Relaxed surfaces of GaVO4 (P-1)

Miller indices refer to the conventional cell with roughly a = 6.6 Å, b = 7.9 Å, c = 9.2 Å, alpha = 96.4°, beta = 106.9°, gamma = 101.5°. A slab's termination, or an adsorbate's site, needn't be the most stable one. Unless it was free, the lattice is the bulk crystal's, which may come from another functional.

A (01-1) slab with H2O added as an adsorbate (12 Ga, 2 H, 49 O and 12 V atoms), relaxed in r2SCAN with the first 21 atoms held:
75
Lattice="6.643 0 0 -2.4315 10.6713 0 0 0 26.0115" pbc="T T F"
O 0.354 5.033 6.001
O 4.144 1.029 6.172
O 3.359 9.353 6.18
O 2.316 3.125 6.27
O 3.415 5.753 6.269
O 0.462 1.106 6.471
Ga 5.309 5.457 6.626
V 1.909 4.661 6.714
O -1.289 7.325 6.725
V 5.6 0.295 6.789
Ga 2.344 1.175 6.785
Ga 3.352 7.65 6.845
O 1.454 7.548 7.016
O -0.085 9.877 7.122
V 0.026 8.278 7.535
O 5.195 4.279 8.004
O 5.335 0.188 8.444
O 1.777 4.688 8.377
O 2.49 1.651 8.608
O 3.643 7.573 8.697
O -0.111 8.086 9.228
V 5.228 4.058 9.696
O 5.47 2.453 10.062
V 2.101 1.397 10.2
O 0.768 0.404 10.316
Ga 5.46 0.513 10.299
O 3.784 4.638 10.305
Ga 1.879 4.739 10.323
V 3.275 7.708 10.308
O -0.096 5.088 10.367
O 1.86 6.665 10.557
O 2.851 9.259 10.638
Ga -0.097 6.973 10.698
O 3.539 0.651 10.945
O 1.752 2.953 10.947
O 4.714 7.199 11.201
O 5.632 0.66 12.311
O 1.945 4.977 12.561
O 0.155 7.236 12.579
Ga 3.804 0.934 12.832
O -1.562 9.288 12.839
O 1.833 1.22 12.952
O 3.785 2.819 13.071
Ga 1.809 3.168 13.088
O -0.094 3.267 13.148
V 0.432 0.155 13.202
Ga 4.875 7.362 13.221
O 2.932 7.513 13.173
V 1.606 6.51 13.322
O 4.859 5.442 13.498
V 5.107 3.813 13.801
O 1.43 10.576 14.355
O 0.054 0.234 14.814
O 1.232 6.289 14.927
O 1.936 3.342 15.041
O -1.673 7.733 15.077
O 5.143 3.48 15.455
V 1.339 10.367 16.049
O 1.528 8.753 16.425
O 2.274 0.23 16.543
Ga 0.346 0.236 16.653
V 1.743 3.258 16.683
Ga 1.376 6.826 16.731
V 4.718 7.625 16.729
O 5.031 0.733 16.893
O 0.495 2.1 17.098
Ga 5.081 2.638 17.107
O 3.254 6.727 17.076
O 1.149 4.853 17.33
O -0.431 6.98 17.349
O 4.47 9.219 17.347
O 3.192 2.873 17.405
H 0.239 4.652 17.777
O 5.625 3.874 18.347
H 4.91 4.486 18.546

A (01-1) slab with H2O added as an adsorbate (12 Ga, 2 H, 49 O and 12 V atoms), relaxed in r2SCAN with the first 21 atoms held:
75
Lattice="6.643 0 0 -2.4315 10.6713 0 0 0 26.0115" pbc="T T F"
O 0.354 5.033 6.001
O 4.144 1.029 6.172
O 3.359 9.353 6.18
O 2.316 3.125 6.27
O 3.415 5.753 6.269
O 0.462 1.106 6.471
Ga 5.309 5.457 6.626
V 1.909 4.661 6.714
O -1.289 7.325 6.725
V 5.6 0.295 6.789
Ga 2.344 1.175 6.785
Ga 3.352 7.65 6.845
O 1.454 7.548 7.016
O -0.085 9.877 7.122
V 0.026 8.278 7.535
O 5.195 4.279 8.004
O 5.335 0.188 8.444
O 1.777 4.688 8.377
O 2.49 1.651 8.608
O 3.643 7.573 8.697
O -0.111 8.086 9.228
V 5.228 4.059 9.696
O 5.466 2.453 10.065
V 2.097 1.397 10.199
O 0.761 0.405 10.317
Ga 5.456 0.514 10.3
O 3.786 4.64 10.307
Ga 1.881 4.732 10.325
V 3.277 7.709 10.307
O -0.095 5.087 10.367
O 1.865 6.66 10.565
O 2.848 9.258 10.638
Ga -0.093 6.972 10.694
O 3.537 0.649 10.946
O 1.751 2.949 10.942
O 4.72 7.211 11.198
O 5.624 0.66 12.318
O 1.947 4.965 12.564
O 0.161 7.243 12.573
Ga 3.794 0.921 12.833
O 1.828 1.223 12.947
O -1.57 9.297 12.866
O 3.782 2.81 13.09
Ga 1.807 3.167 13.129
O -0.101 3.262 13.144
V 0.424 0.169 13.214
Ga 4.885 7.37 13.213
O 2.943 7.509 13.173
V 1.613 6.508 13.307
O 4.863 5.444 13.462
V 5.104 3.821 13.785
O 1.409 10.535 14.343
O 0.052 0.28 14.827
O 1.236 6.283 14.908
O 1.901 3.271 15.066
O -1.646 7.717 15.076
O 5.14 3.538 15.455
V 1.299 10.326 16.037
O 1.467 8.711 16.435
O 2.259 0.269 16.536
Ga 0.341 0.269 16.672
V 1.746 3.272 16.726
Ga 1.396 6.756 16.724
V 4.751 7.626 16.729
O 4.999 0.673 16.868
Ga 5.065 2.58 17.021
O 3.293 6.734 17.087
O 0.368 2.138 17.196
O 1.291 4.817 17.25
O 4.515 9.225 17.338
O 3.235 2.854 17.441
O -0.427 6.903 17.354
H -0.43 4.625 17.975
O 5.41 4.125 18.25
H 4.667 4.745 18.18

A (01-1) slab with NH3 added as an adsorbate (12 Ga, 3 H, 1 N, 48 O and 12 V atoms), relaxed in r2SCAN with the first 21 atoms held:
76
Lattice="6.643 0 0 -2.4315 10.6713 0 0 0 26.0115" pbc="T T F"
O 0.354 5.033 6.001
O 4.144 1.029 6.172
O 3.359 9.353 6.18
O 2.316 3.125 6.27
O 3.415 5.753 6.269
O 0.462 1.106 6.471
Ga 5.309 5.457 6.626
V 1.909 4.661 6.714
O -1.289 7.325 6.725
V 5.6 0.295 6.789
Ga 2.344 1.175 6.785
Ga 3.352 7.65 6.845
O 1.454 7.548 7.016
O -0.085 9.877 7.122
V 0.026 8.278 7.535
O 5.195 4.279 8.004
O 5.335 0.188 8.444
O 1.777 4.688 8.377
O 2.49 1.651 8.608
O 3.643 7.573 8.697
O -0.111 8.086 9.228
V 5.231 4.066 9.698
O 5.465 2.461 10.065
V 2.088 1.411 10.198
O 0.753 0.417 10.317
Ga 5.45 0.517 10.296
O 3.789 4.645 10.313
Ga 1.883 4.733 10.322
V 3.28 7.709 10.308
O -0.091 5.093 10.371
O 1.877 6.655 10.571
O 2.845 9.256 10.644
Ga -0.077 6.978 10.705
O 3.531 0.656 10.936
O 1.749 2.96 10.939
O 4.721 7.21 11.204
O 5.612 0.692 12.308
O 1.951 4.957 12.616
O 0.176 7.238 12.578
Ga 3.781 0.929 12.813
O -1.588 9.336 12.789
O 1.825 1.252 12.941
V 0.417 0.191 13.189
O 3.791 2.812 13.154
Ga 1.815 3.175 13.193
O -0.091 3.257 13.217
Ga 4.898 7.392 13.196
O 2.951 7.481 13.257
V 1.604 6.494 13.376
O 4.882 5.446 13.482
V 5.112 3.838 13.833
O 1.353 10.469 14.27
O 0.051 0.268 14.809
O 1.19 6.236 14.958
O -1.467 7.845 14.985
O 1.92 3.168 15.154
O 5.145 3.598 15.526
V 1.22 10.256 15.959
O 1.364 8.667 16.385
O 2.219 0.284 16.518
V 4.781 7.585 16.599
Ga 0.321 0.166 16.659
O 3.361 6.662 16.734
O 4.966 0.528 16.778
V 1.789 3.165 16.812
Ga 1.39 6.689 16.825
Ga 5.032 2.394 16.871
O 0.275 2.079 17.254
O 1.397 4.697 17.288
O -0.504 6.792 17.278
O 4.474 9.149 17.373
O 3.348 2.794 17.535
N 1.755 7.216 18.793
H 2.445 7.961 18.773
H 0.902 7.536 19.234
H 2.137 6.428 19.303

A (01-1) slab with NH3 added as an adsorbate (12 Ga, 3 H, 1 N, 48 O and 12 V atoms), relaxed in r2SCAN with the first 21 atoms held:
76
Lattice="6.643 0 0 -2.4315 10.6713 0 0 0 26.0115" pbc="T T F"
O 0.354 5.033 6.001
O 4.144 1.029 6.172
O 3.359 9.353 6.18
O 2.316 3.125 6.27
O 3.415 5.753 6.269
O 0.462 1.106 6.471
Ga 5.309 5.457 6.626
V 1.909 4.661 6.714
O -1.289 7.325 6.725
V 5.6 0.295 6.789
Ga 2.344 1.175 6.785
Ga 3.352 7.65 6.845
O 1.454 7.548 7.016
O -0.085 9.877 7.122
V 0.026 8.278 7.535
O 5.195 4.279 8.004
O 5.335 0.188 8.444
O 1.777 4.688 8.377
O 2.49 1.651 8.608
O 3.643 7.573 8.697
O -0.111 8.086 9.228
V 5.228 4.057 9.696
O 5.469 2.452 10.064
V 2.099 1.395 10.2
O 0.764 0.402 10.316
Ga 5.458 0.513 10.3
O 3.785 4.637 10.306
Ga 1.88 4.731 10.326
V 3.276 7.709 10.307
O -0.095 5.087 10.366
O 1.864 6.661 10.565
O 2.849 9.258 10.639
Ga -0.095 6.971 10.692
O 3.54 0.65 10.947
O 1.75 2.947 10.945
O 4.717 7.207 11.198
O 5.628 0.661 12.317
O 1.946 4.963 12.557
O 0.16 7.243 12.569
Ga 3.798 0.921 12.837
O 1.832 1.22 12.946
O -1.569 9.294 12.859
O 3.789 2.809 13.101
Ga 1.807 3.164 13.125
V 0.427 0.166 13.21
O -0.104 3.262 13.161
Ga 4.885 7.369 13.212
O 2.943 7.506 13.179
V 1.611 6.505 13.302
O 4.862 5.443 13.472
V 5.104 3.823 13.806
O 1.417 10.528 14.342
O 0.052 0.271 14.823
O 1.223 6.276 14.899
O 1.906 3.27 15.051
O -1.637 7.726 15.076
O 5.141 3.553 15.483
V 1.305 10.322 16.037
O 1.449 8.704 16.441
O 2.262 0.261 16.526
Ga 0.342 0.27 16.666
V 1.748 3.272 16.711
Ga 1.386 6.744 16.713
V 4.749 7.629 16.725
O 5.003 0.675 16.874
Ga 5.071 2.593 17.05
O 3.285 6.767 17.073
O 0.382 2.13 17.201
O 1.356 4.822 17.247
O 4.533 9.228 17.348
O 3.208 2.799 17.438
O -0.44 6.86 17.356
H -0.924 4.938 17.905
N 5.357 4.103 18.388
H 4.448 4.347 18.771
H -0.639 3.912 19.146

A (01-1) slab (12 Ga, 48 O and 12 V atoms), relaxed in r2SCAN with the first 21 atoms held:
72
Lattice="6.643 0 0 -2.4315 10.6713 0 0 0 26.0115" pbc="T T F"
O 0.354 5.033 6.001
O 4.144 1.029 6.172
O 3.359 9.353 6.18
O 2.316 3.125 6.27
O 3.415 5.753 6.269
O 0.462 1.106 6.471
Ga 5.309 5.457 6.626
V 1.909 4.661 6.714
O -1.289 7.325 6.725
V 5.6 0.295 6.789
Ga 2.344 1.175 6.785
Ga 3.352 7.65 6.845
O 1.454 7.548 7.016
O -0.085 9.877 7.122
V 0.026 8.278 7.535
O 5.195 4.279 8.004
O 5.335 0.188 8.444
O 1.777 4.688 8.377
O 2.49 1.651 8.608
O 3.643 7.573 8.697
O -0.111 8.086 9.228
V 5.229 4.062 9.696
O 5.469 2.458 10.065
V 2.095 1.402 10.199
O 0.762 0.404 10.318
Ga 5.46 0.515 10.296
O 3.788 4.643 10.309
Ga 1.881 4.73 10.326
V 3.277 7.709 10.308
O -0.094 5.091 10.37
O 1.868 6.657 10.577
O 2.848 9.257 10.642
Ga -0.091 6.975 10.697
O 3.542 0.655 10.938
O 1.751 2.95 10.936
O 4.72 7.22 11.204
O 5.627 0.676 12.31
O 1.954 4.947 12.579
O 0.161 7.241 12.576
Ga 3.795 0.921 12.816
O 1.836 1.239 12.936
O -1.575 9.31 12.874
O 3.798 2.805 13.144
V 0.427 0.187 13.205
Ga 1.823 3.167 13.183
O -0.084 3.253 13.203
Ga 4.886 7.38 13.218
O 2.942 7.493 13.197
V 1.609 6.494 13.315
O 4.877 5.438 13.448
V 5.118 3.834 13.817
O 1.383 10.483 14.286
O 0.061 0.325 14.816
O 1.213 6.244 14.905
O 1.926 3.207 15.134
O -1.632 7.708 15.071
O 5.153 3.618 15.509
V 1.246 10.289 15.979
O 1.357 8.689 16.391
O 2.25 0.347 16.499
Ga 0.352 0.246 16.669
Ga 1.358 6.72 16.728
V 4.746 7.601 16.725
O 4.992 0.57 16.789
V 1.795 3.234 16.796
Ga 5.039 2.439 16.887
O 3.242 6.789 17.043
O 0.288 2.142 17.243
O 1.387 4.771 17.241
O -0.441 6.867 17.343
O -2.087 9.214 17.334
O 3.35 2.862 17.509
